Relaxed structures from a DFT study of a regular O atom near the interface of amorphous HfO2 on amorphous InGa3Zn2O8

They can include metastable forms and reference structures, such as a clean host or a free molecule. Learned potentials proposed many of the starting structures, and made any amorphous part.

A reaction's end (Ga30HHf40In10O160Zn20, charge +1), relaxed in r2SCAN:
261
Lattice="11 0 0 0 11 0 0 0 25.96" pbc="T T T"
O 6.256 8.391 0.032
Ga 0.869 4.856 0.18
O 0.745 1.313 0.346
O 4.52 5.736 0.739
Ga 1.836 9.282 0.745
O 4.264 10.98 0.689
O 10.288 5.854 0.925
O 0.381 8.163 0.887
O 3.469 8.422 0.943
Zn 4.792 1.896 1.014
In 9.776 2.443 1.109
O 7.712 9.964 1.309
Zn 7.325 0.862 1.701
O 1.834 5.537 1.659
O 7.181 5.847 1.711
Zn 7.068 7.958 1.807
In 9.791 9.782 1.841
O 1.074 10.411 1.975
Ga 1.449 1.31 2.135
O 6.264 2.616 2.134
Zn 5.722 4.56 2.089
Ga 4.536 9.778 2.128
O 3.193 2.045 2.199
Ga 0.505 6.781 2.269
O 0.605 3.032 2.366
O 8.992 7.769 2.368
O 9.38 0.847 2.462
In 3.491 6.751 2.496
O 8.932 3.734 2.57
Ga 8.887 5.624 2.552
Zn 2.641 3.855 2.701
O 5.247 8.079 2.882
O 5.793 0.062 2.98
O 1.733 7.91 3.075
O 4.253 4.89 3.384
O 3.366 10.169 3.505
Zn 7.583 2.866 3.639
O 10.598 5.809 3.557
Zn 4.073 1.014 3.736
Ga 1.516 9.689 3.776
Ga 0.155 4.067 3.878
O 10.324 9.633 3.981
O 1.196 0.769 4.089
O 8.181 6.044 4.312
In 10.103 0.791 4.515
O 1.894 4.272 4.546
In 9.065 7.949 4.518
Ga 6.762 10.657 4.472
Ga 5.47 7.894 4.736
O 7.115 8.893 4.708
O 8.033 0.981 4.931
O 3.437 6.88 4.869
O 10.243 2.965 5.031
O 6.605 3.554 5.094
Ga 3.462 5.034 5.177
O 3.688 2.001 5.274
Ga 7.208 5.184 5.564
O 1.615 9.289 5.607
O 5.878 6.425 5.719
O 5.867 0.246 5.966
In 1.915 1.273 6.04
Ga 2.76 8.002 6.142
Zn 5.074 2.905 6.187
O 4.574 8.682 6.338
O 9.74 7.904 6.473
O 10.828 0.331 6.563
Zn 0.021 9.317 6.712
Ga 7.46 1.109 6.769
Ga 10.437 3.406 6.805
O 4.075 4.527 6.852
Ga 4.743 10.376 7.108
O 1.058 2.68 7.319
O 7.927 5.189 7.285
O 10.526 5.155 7.291
O 3.033 0.012 7.391
Zn 5.654 7.212 7.426
O 6.316 2.319 7.577
O 9.088 2.313 7.567
Ga 9.113 6.615 7.632
O 2.033 7.422 7.723
O 8.319 10.751 7.773
Ga 9.928 0.629 8.213
O 7.402 7.644 8.229
Zn 0.921 5.875 8.29
O 5.783 10.404 8.605
In 7.69 3.601 8.682
O 0.392 9.824 8.669
Ga 4.2 4.657 8.794
O 4.542 6.645 8.893
Ga 7.444 9.418 8.852
Ga 2.201 10.337 8.902
Zn 1.76 2.661 9.032
O 3.766 2.857 9.149
Zn 5.464 1.522 9.178
O 10.201 6.902 9.218
Ga 2.849 7.385 9.461
O 6.007 4.612 9.602
O 2.364 5.457 9.606
O 3.465 9.173 9.568
O 1.946 0.775 9.973
O 9.911 1.009 10.044
Ga 10.715 8.694 10.022
O 7.176 2.037 10.083
O 8.939 9.335 10.128
In 6.324 6.637 10.195
O 8.862 4.159 10.446
O 6.419 8.829 10.482
O 1.338 7.841 10.606
Ga 9.554 5.871 10.683
Ga 4.86 9.881 10.681
O 4.842 0.702 10.787
O 1.124 3.139 10.77
Ga 8.304 0.921 11.012
Zn 0.49 0.45 11.151
In 3.315 1.993 11.209
O 8.147 6.86 11.191
Ga 1.839 4.802 11.42
Zn 7.204 3.464 11.54
O 3.539 4.022 11.689
O 10.972 5.325 11.694
Ga 7.946 8.802 11.688
O 5.064 6.69 11.863
O 0.078 9.607 11.858
In 10.256 3.141 12.013
O 7.689 10.674 12.213
O 4.499 9.367 12.392
O 8.333 2.099 12.501
Ga 4.729 5.067 12.52
Ga 1.131 8.045 12.497
O 10.965 1.291 12.828
O 2.103 6.327 12.826
O 2.801 0.941 12.93
O 6.239 4.138 12.973
Zn 5.679 8.058 13.188
O 1.281 3.728 13.336
O 10.58 7.411 13.408
O 7.579 8.245 13.383
Zn 10.35 10.404 13.464
Zn 3.442 10.221 13.636
O 9.7 4.192 13.812
Hf 0.238 5.521 13.87
Hf 7.403 0.806 14.077
Hf 1.548 1.946 14.095
O 2.095 8.621 14.068
O 4.288 5.24 14.369
Zn 8.911 7.454 14.523
O 5.715 2.026 14.691
Hf 3.167 6.92 14.706
O 8.903 10.67 14.735
Hf 5.731 4.017 15.03
O 4.907 7.94 14.968
O 0.509 10.78 15.053
O 8.456 2.133 15.336
O 6.102 10.615 15.261
O 1.65 5.667 15.368
O 3.023 2.445 15.495
O 3.281 10.577 15.536
O 7.319 5.063 15.594
O 10.061 5.95 15.618
O 0.396 2.179 15.766
Hf 9.12 4.084 15.803
Hf 9.926 0.841 16.101
Hf 4.585 0.99 16.094
O 7.934 7.869 16.15
Hf 1.553 9.458 16.148
Hf 6.154 8.859 16.404
O 2.691 7.669 16.604
O 10.981 8.105 16.702
O 5.396 3.952 17.021
Hf 1.817 2.983 17.147
O 10.943 4.112 17.058
Hf 0.668 6.202 17.07
O 10.107 10.377 17.499
O 5.935 1.214 17.594
O 5.466 7.189 17.552
O 8.426 4.266 17.726
Hf 9.123 8.489 17.721
Hf 6.837 5.628 17.787
O 9.505 1.823 17.886
O 3.481 1.867 17.885
O 4.926 9.715 17.919
O 7.481 9.7 17.874
O 2.128 10.081 17.908
O 2.174 4.818 18.012
Hf 3.678 8.077 18.423
O 1.037 1.781 18.58
O 8.236 6.844 18.674
Hf 5.263 2.848 18.78
Hf 10.037 3.64 18.895
O 10.748 5.756 18.914
O 1.646 7.507 18.986
Hf 6.373 10.928 19.172
Hf 10.034 0.401 19.253
Hf 2.651 0.497 19.308
O 6.061 4.775 19.413
O 10.13 8.438 19.532
O 3.826 6.453 19.67
O 6.895 2.104 19.785
Hf 1.77 5.607 19.906
O 4.612 0.931 19.983
O 3.227 9.407 20.105
O 8.31 10.8 20.101
O 0.741 10.79 20.204
O 0.722 3.883 20.328
O 8.855 4.529 20.283
O 4.166 3.44 20.416
Hf 9.447 6.509 20.434
O 9.829 2.071 20.459
Hf 0.962 8.764 20.488
O 6.085 9.71 20.877
O 2.362 1.573 21.156
Hf 4.736 5.319 21.156
Hf 7.605 3.244 21.267
O 0.398 6.802 21.268
O 8.003 7.666 21.3
Hf 0.549 2.26 21.5
O 2.648 5.583 21.739
Hf 8.001 9.612 21.765
Hf 4.346 9.034 21.864
O 10.157 9.45 21.907
Hf 4.222 2 21.961
O 6.629 4.894 21.974
O 5.257 7.169 22.03
O 2.263 8.461 22.187
O 6.233 2.133 22.511
O 9.13 5.74 22.504
O 4.29 10.961 22.523
O 8.717 2.791 22.919
O 4.225 3.942 22.896
Hf 7.214 6.664 22.945
O 0.479 3.455 23.097
Hf 1.62 6.743 23.052
O 0.424 0.894 23.258
O 8.553 10.792 23.446
O 7.11 8.71 23.464
Hf 10.496 10.181 23.673
Hf 9.685 4.351 23.825
O 0.354 8.264 23.974
O 4.245 8.944 24.048
O 3.174 1.654 24.064
Hf 7.155 2.221 24.395
O 3.092 6.367 24.399
H 1.962 9.356 24.362
O 0.3 5.801 24.484
O 5.786 5.952 24.468
Hf 1.292 2.203 24.645
Hf 4.113 10.907 24.569
O 6.112 0.323 24.729
Hf 4.163 4.467 24.776
O 8.422 6.708 24.758
O 8.028 3.991 24.987
O 1.987 10.093 25.002
Hf 7.487 9.886 25.15
O 5.436 2.987 25.396
Hf 4.617 7.431 25.363
Hf 10.183 7.361 25.366
O 9.542 9.416 25.442
O 10.682 3.495 25.519
O 2.336 3.844 25.453
Zn 7.222 5.515 25.81
O 8.255 1.347 25.891

A reaction's end (Ga30HHf40In10O160Zn20, charge +1), relaxed in r2SCAN:
261
Lattice="11 0 0 0 11 0 0 0 25.96" pbc="T T T"
O 6.262 8.38 0.04
Ga 0.89 4.89 0.171
O 0.689 1.349 0.354
O 4.524 5.712 0.736
Ga 1.851 9.362 0.709
O 4.256 10.962 0.69
O 10.311 5.909 0.908
O 0.359 8.239 0.903
O 3.457 8.411 0.949
Zn 4.803 1.862 0.99
In 9.773 2.451 1.095
O 7.746 9.948 1.303
Zn 7.339 0.85 1.706
O 1.832 5.57 1.654
O 7.183 5.85 1.716
Zn 7.076 7.956 1.812
In 9.81 9.784 1.859
O 1.089 10.441 1.998
Ga 1.441 1.332 2.137
O 6.257 2.612 2.129
Zn 5.713 4.554 2.079
Ga 4.534 9.771 2.128
O 3.193 2.051 2.182
Ga 0.5 6.818 2.272
O 0.614 3.055 2.37
O 8.996 7.762 2.39
O 9.378 0.859 2.462
In 3.484 6.764 2.498
O 8.927 3.745 2.552
Ga 8.876 5.635 2.58
Zn 2.648 3.862 2.702
O 5.252 8.078 2.881
O 5.808 0.057 2.968
O 1.724 7.917 3.105
O 4.253 4.903 3.383
O 10.598 5.812 3.541
O 3.385 10.172 3.522
Zn 7.577 2.875 3.624
Zn 4.079 1.026 3.719
Ga 1.532 9.706 3.78
Ga 0.166 4.082 3.882
O 10.315 9.649 3.994
O 1.198 0.789 4.1
O 8.19 6.049 4.337
In 10.104 0.806 4.518
O 1.901 4.292 4.549
In 9.056 7.966 4.535
Ga 6.76 10.662 4.473
Ga 5.459 7.894 4.738
O 7.105 8.898 4.719
O 8.034 0.984 4.932
O 3.45 6.897 4.869
O 10.241 2.982 5.028
O 6.611 3.557 5.092
Ga 3.473 5.047 5.178
O 3.692 2.014 5.259
Ga 7.205 5.185 5.575
O 1.621 9.31 5.614
O 5.875 6.428 5.724
O 5.864 0.258 5.965
In 1.923 1.29 6.041
Ga 2.759 8.015 6.141
Zn 5.077 2.908 6.182
O 4.573 8.69 6.346
O 9.742 7.918 6.483
O 10.829 0.347 6.569
Zn 0.021 9.335 6.71
Ga 7.459 1.118 6.766
Ga 10.436 3.417 6.803
O 4.079 4.531 6.851
Ga 4.744 10.386 7.108
O 1.061 2.699 7.316
O 7.925 5.196 7.295
O 10.524 5.167 7.287
O 3.038 0.032 7.394
Zn 5.655 7.224 7.427
O 6.316 2.328 7.576
O 9.089 2.326 7.568
Ga 9.113 6.623 7.635
O 2.034 7.427 7.719
O 8.318 10.762 7.774
Ga 9.927 0.642 8.214
O 7.404 7.653 8.227
Zn 0.922 5.881 8.284
O 5.784 10.413 8.605
In 7.689 3.607 8.686
O 0.395 9.831 8.669
Ga 4.201 4.662 8.791
Ga 7.445 9.427 8.85
O 4.543 6.652 8.893
Ga 2.202 10.347 8.899
Zn 1.76 2.668 9.031
O 3.765 2.862 9.146
Zn 5.464 1.528 9.176
O 10.201 6.908 9.219
Ga 2.85 7.393 9.456
O 6.005 4.618 9.605
O 2.364 5.463 9.6
O 3.466 9.181 9.562
O 1.945 0.783 9.974
O 9.912 1.019 10.047
Ga 10.715 8.7 10.018
O 7.175 2.042 10.083
O 8.939 9.343 10.125
In 6.324 6.642 10.193
O 8.862 4.163 10.45
O 6.419 8.834 10.479
O 1.341 7.848 10.601
Ga 9.553 5.876 10.683
Ga 4.861 9.887 10.677
O 4.842 0.708 10.785
O 1.126 3.146 10.77
Ga 8.303 0.924 11.01
Zn 0.491 0.452 11.152
In 3.317 2 11.206
O 8.147 6.865 11.188
Ga 1.842 4.813 11.411
Zn 7.207 3.466 11.544
O 3.539 4.029 11.684
O 10.974 5.329 11.689
Ga 7.946 8.807 11.683
O 5.069 6.693 11.864
O 0.076 9.611 11.853
In 10.259 3.14 12.006
O 7.685 10.678 12.21
O 4.499 9.371 12.388
O 8.337 2.099 12.5
Ga 4.731 5.069 12.517
Ga 1.133 8.05 12.491
O 10.971 1.293 12.833
O 2.103 6.331 12.815
O 2.808 0.949 12.93
O 6.234 4.131 12.976
Zn 5.681 8.065 13.185
O 1.283 3.733 13.339
O 10.581 7.418 13.402
O 7.582 8.252 13.38
Zn 10.346 10.402 13.462
Zn 3.441 10.225 13.63
O 9.7 4.193 13.802
Hf 0.237 5.526 13.859
Hf 7.401 0.808 14.073
Hf 1.557 1.954 14.093
O 2.099 8.624 14.058
O 4.281 5.241 14.363
Zn 8.917 7.47 14.521
O 5.714 2.022 14.692
Hf 3.169 6.926 14.697
O 8.895 10.669 14.733
Hf 5.713 4.012 15.031
O 4.91 7.942 14.965
O 0.49 10.755 15.054
O 8.462 2.135 15.331
O 6.099 10.614 15.258
O 1.648 5.679 15.354
O 3.032 2.453 15.499
O 3.272 10.583 15.529
O 7.304 5.065 15.588
O 10.056 5.953 15.607
O 0.418 2.147 15.775
Hf 9.105 4.09 15.786
Hf 9.924 0.833 16.102
Hf 4.585 0.983 16.096
O 7.943 7.879 16.149
Hf 1.554 9.455 16.148
Hf 6.158 8.861 16.4
O 2.696 7.673 16.596
O 10.978 8.103 16.706
O 5.392 3.943 17.023
O 10.939 4.103 17.036
Hf 0.657 6.197 17.052
Hf 1.816 2.964 17.151
O 5.468 7.186 17.546
O 10.1 10.376 17.508
O 5.935 1.205 17.595
O 8.422 4.265 17.711
Hf 9.123 8.488 17.731
Hf 6.835 5.626 17.78
O 9.504 1.823 17.884
O 3.477 1.854 17.893
O 4.926 9.714 17.908
O 7.478 9.695 17.883
O 2.118 10.09 17.905
O 2.172 4.809 17.995
Hf 3.685 8.078 18.414
O 1.025 1.765 18.59
O 8.235 6.838 18.667
Hf 5.265 2.835 18.781
Hf 10.03 3.641 18.877
O 10.748 5.758 18.896
O 1.651 7.504 18.973
Hf 6.385 10.931 19.176
Hf 10.055 0.411 19.255
Hf 2.651 0.486 19.325
O 6.055 4.77 19.405
O 10.132 8.431 19.548
O 3.828 6.451 19.668
O 6.905 2.088 19.773
Hf 1.782 5.603 19.875
O 4.613 0.916 19.99
O 3.23 9.41 20.09
O 8.333 10.791 20.107
O 0.739 10.764 20.222
O 0.717 3.898 20.304
O 8.847 4.525 20.262
O 4.178 3.417 20.419
Hf 9.45 6.501 20.428
O 9.827 2.082 20.465
Hf 0.978 8.741 20.48
O 6.091 9.71 20.884
Hf 4.762 5.293 21.138
O 2.347 1.589 21.157
Hf 7.629 3.217 21.265
O 0.408 6.785 21.266
O 7.993 7.655 21.281
Hf 0.546 2.312 21.508
O 2.664 5.514 21.713
Hf 7.994 9.597 21.762
Hf 4.354 9.012 21.861
Hf 4.219 1.979 21.978
O 6.648 4.869 21.967
O 5.28 7.145 22.012
O 10.149 9.402 21.983
O 2.309 8.374 22.128
O 6.243 2.104 22.49
O 9.136 5.741 22.473
O 4.231 10.935 22.527
O 8.731 2.804 22.925
O 4.255 3.93 22.896
Hf 7.221 6.645 22.933
Hf 1.692 6.676 23.007
O 0.485 3.508 23.106
O 0.375 0.961 23.254
O 8.507 10.858 23.422
O 7.165 8.684 23.478
Hf 10.432 10.276 23.675
Hf 9.656 4.382 23.845
O 4.3 8.894 24.018
O 3.149 1.664 24.05
O 0.555 8.367 24.052
Hf 7.143 2.168 24.382
O 0.309 5.866 24.45
O 3.124 6.336 24.382
H 1.335 9.006 24.392
O 5.808 5.947 24.473
Hf 3.962 10.834 24.57
O 6.053 0.302 24.733
Hf 1.284 2.226 24.652
O 8.486 6.613 24.744
Hf 4.19 4.449 24.777
O 8.015 3.944 25.004
O 1.993 10.106 25.003
Hf 7.443 9.9 25.153
O 5.446 2.965 25.39
O 2.34 3.86 25.449
Hf 4.62 7.422 25.373
Hf 10.201 7.365 25.377
O 9.516 9.38 25.358
O 10.683 3.552 25.527
Zn 7.229 5.482 25.819
O 8.258 1.303 25.88

A reaction's end (Ga30HHf40In10O160Zn20, charge +1), relaxed in r2SCAN:
261
Lattice="11 0 0 0 11 0 0 0 25.96" pbc="T T T"
O 6.349 8.354 0.003
Ga 0.88 4.796 0.189
O 0.641 1.312 0.394
O 1.047 7.794 0.421
Ga 1.938 9.468 0.54
O 4.535 5.754 0.741
O 4.238 10.994 0.651
O 3.534 8.481 0.919
Zn 4.724 1.899 0.977
O 10.326 5.886 0.993
In 9.71 2.437 1.096
O 7.649 9.974 1.346
Zn 7.23 0.88 1.701
O 1.851 5.445 1.698
O 7.201 5.882 1.702
Zn 7.106 7.96 1.797
In 9.719 9.886 1.87
O 0.954 10.265 1.885
Ga 1.371 1.295 2.139
O 6.187 2.615 2.13
Zn 5.716 4.58 2.079
Ga 4.525 9.773 2.094
O 3.132 2.011 2.187
Ga 0.496 6.64 2.332
O 9.135 7.806 2.311
O 0.548 3.02 2.392
O 9.298 0.893 2.5
O 8.832 3.704 2.545
In 3.481 6.77 2.464
Ga 8.864 5.567 2.58
Zn 2.667 3.823 2.721
O 5.249 8.075 2.874
O 5.736 0.057 2.997
O 1.622 7.856 3.046
O 4.258 4.909 3.381
O 3.286 10.142 3.418
Zn 7.516 2.825 3.643
O 10.553 5.718 3.619
Zn 4.008 0.976 3.712
Ga 1.449 9.647 3.716
Ga 0.195 4.014 3.931
O 1.151 0.728 4.026
O 10.284 9.672 4.007
O 8.119 6.097 4.276
In 10.063 0.807 4.537
In 9.074 7.963 4.494
Ga 6.735 10.66 4.474
O 1.925 4.251 4.565
Ga 5.476 7.891 4.717
O 7.121 8.898 4.679
O 3.408 6.905 4.831
O 7.992 0.998 4.937
O 10.234 2.944 5.061
O 6.56 3.572 5.082
Ga 3.486 5.066 5.17
O 3.663 1.935 5.277
Ga 7.188 5.192 5.547
O 1.6 9.295 5.563
O 5.844 6.42 5.714
O 5.858 0.23 5.981
In 1.887 1.211 6.027
Ga 2.755 8.024 6.123
Zn 5.039 2.885 6.178
O 4.572 8.683 6.32
O 9.752 7.884 6.448
O 10.825 0.319 6.553
Zn 0.022 9.304 6.702
Ga 7.443 1.095 6.785
Ga 10.439 3.391 6.834
O 4.068 4.523 6.842
Ga 4.735 10.364 7.122
O 1.057 2.642 7.314
O 10.535 5.142 7.299
O 7.937 5.183 7.252
Zn 5.657 7.222 7.421
O 3.016 10.975 7.387
O 6.305 2.323 7.568
O 9.084 2.3 7.578
Ga 9.117 6.61 7.62
O 2.037 7.44 7.708
O 8.325 10.738 7.766
Ga 9.933 0.615 8.219
O 7.41 7.642 8.212
Zn 0.925 5.888 8.286
O 5.789 10.401 8.607
In 7.687 3.604 8.673
O 0.384 9.827 8.66
Ga 4.201 4.662 8.784
O 4.547 6.653 8.885
Ga 7.45 9.411 8.853
Ga 2.196 10.327 8.915
Zn 1.772 2.656 9.021
O 3.771 2.86 9.139
Zn 5.464 1.534 9.18
O 10.204 6.906 9.205
Ga 2.855 7.389 9.451
O 6.01 4.621 9.579
O 2.372 5.464 9.593
O 3.473 9.174 9.574
O 1.95 0.775 9.971
O 9.915 1.006 10.045
Ga 10.716 8.697 10.022
O 7.179 2.042 10.079
O 8.943 9.335 10.125
In 6.326 6.636 10.197
O 8.866 4.162 10.433
O 6.428 8.827 10.478
O 1.343 7.847 10.594
Ga 9.56 5.872 10.675
Ga 4.872 9.884 10.684
O 4.84 0.706 10.779
O 1.139 3.143 10.76
Ga 8.308 0.925 11.013
Zn 0.497 0.456 11.155
In 3.317 2 11.207
O 8.154 6.862 11.18
Ga 1.85 4.808 11.415
Zn 7.223 3.468 11.543
O 3.553 4.032 11.672
O 10.982 5.328 11.682
Ga 7.955 8.804 11.688
O 5.076 6.696 11.868
O 0.089 9.612 11.852
In 10.272 3.145 12.012
O 7.693 10.678 12.212
O 4.528 9.377 12.398
O 8.351 2.103 12.497
Ga 4.736 5.071 12.522
Ga 1.147 8.052 12.491
O 10.981 1.298 12.829
O 2.116 6.334 12.813
O 2.813 0.944 12.926
O 6.245 4.138 12.967
Zn 5.699 8.062 13.2
O 1.297 3.735 13.326
O 10.596 7.421 13.398
O 7.601 8.243 13.382
Zn 10.375 10.406 13.469
Zn 3.467 10.232 13.639
O 9.715 4.203 13.802
Hf 0.253 5.533 13.863
Hf 7.421 0.807 14.084
Hf 1.568 1.956 14.097
O 2.116 8.63 14.058
O 4.3 5.247 14.368
Zn 8.93 7.461 14.535
O 5.737 2.029 14.694
Hf 3.186 6.931 14.704
O 8.926 10.676 14.737
Hf 5.743 4.022 15.031
O 4.924 7.951 14.976
O 0.531 10.79 15.053
O 8.478 2.14 15.334
O 6.13 10.621 15.275
O 1.665 5.678 15.359
O 3.045 2.456 15.489
O 3.311 10.587 15.535
O 7.33 5.073 15.585
O 10.074 5.965 15.607
O 0.416 2.188 15.763
Hf 9.134 4.098 15.795
Hf 9.947 0.851 16.106
Hf 4.611 1.001 16.104
Hf 1.576 9.468 16.148
O 7.952 7.889 16.158
Hf 6.172 8.868 16.426
O 2.704 7.674 16.599
O -0.001 8.12 16.7
O 5.416 3.939 17.019
O 10.962 4.127 17.043
Hf 1.838 3.004 17.141
Hf 0.691 6.218 17.069
O 5.477 7.184 17.548
O 10.123 10.389 17.507
O 5.952 1.204 17.615
O 8.444 4.272 17.71
Hf 9.142 8.501 17.734
Hf 6.853 5.631 17.788
O 9.519 1.831 17.891
O 3.5 1.883 17.884
O 4.952 9.707 17.948
O 7.5 9.706 17.905
O 2.162 10.098 17.895
O 2.189 4.836 18.013
Hf 3.689 8.082 18.426
O 1.05 1.813 18.568
O 8.243 6.849 18.677
Hf 5.282 2.846 18.79
Hf 10.06 3.644 18.884
O 10.759 5.766 18.897
O 1.658 7.517 18.982
Hf 6.4 10.931 19.216
Hf 10.056 0.415 19.262
Hf 2.666 0.515 19.305
O 6.067 4.78 19.408
O 10.14 8.443 19.541
O 3.84 6.468 19.684
O 6.913 2.099 19.802
Hf 1.785 5.626 19.913
O 4.623 0.936 19.992
O 3.247 9.41 20.104
O 8.347 10.81 20.136
O 8.852 4.522 20.248
O 0.779 10.797 20.161
O 0.723 3.916 20.337
O 4.179 3.45 20.421
Hf 9.468 6.495 20.419
O 9.846 2.087 20.472
Hf 0.974 8.781 20.501
O 6.142 9.736 20.948
O 2.359 1.609 21.134
Hf 4.753 5.323 21.159
Hf 7.637 3.241 21.277
O 0.409 6.794 21.255
O 8.07 7.689 21.317
Hf 0.556 2.3 21.524
O 2.661 5.6 21.755
Hf 8.114 9.623 21.815
Hf 4.369 9.039 21.85
O 10.27 9.527 21.902
Hf 4.211 2.014 21.971
O 6.649 4.891 21.968
O 5.307 7.175 22.023
O 2.26 8.448 22.181
O 6.226 2.134 22.514
O 9.145 5.692 22.458
O 4.233 10.961 22.499
O 4.245 3.984 22.896
Hf 7.248 6.662 22.919
O 8.695 2.792 22.959
O 0.472 3.462 23.145
Hf 1.603 6.754 23.051
O 0.433 0.923 23.221
O 7.234 8.689 23.512
O 8.708 10.718 23.553
Hf 10.683 10.134 23.731
Hf 9.656 4.369 23.87
O 0.182 8.14 23.875
O 3.175 1.72 24
O 4.299 8.927 24.014
Hf 7.1 2.203 24.403
O 0.308 5.765 24.538
O 5.793 5.947 24.454
O 3.042 6.403 24.485
Hf 3.954 10.877 24.518
O 6.08 0.287 24.692
Hf 1.275 2.145 24.659
O 8.495 6.516 24.721
Hf 4.135 4.482 24.773
O 1.93 10.315 24.897
O 8.034 3.909 25.084
Hf 7.512 9.957 25.166
Hf 4.683 7.462 25.341
O 5.406 3.003 25.396
Hf 10.147 7.337 25.395
O 10.665 3.48 25.545
O 2.338 3.793 25.471
O 9.691 9.37 25.625
Zn 7.185 5.46 25.809
O 8.198 1.254 25.89
H 1.722 7.245 25.937
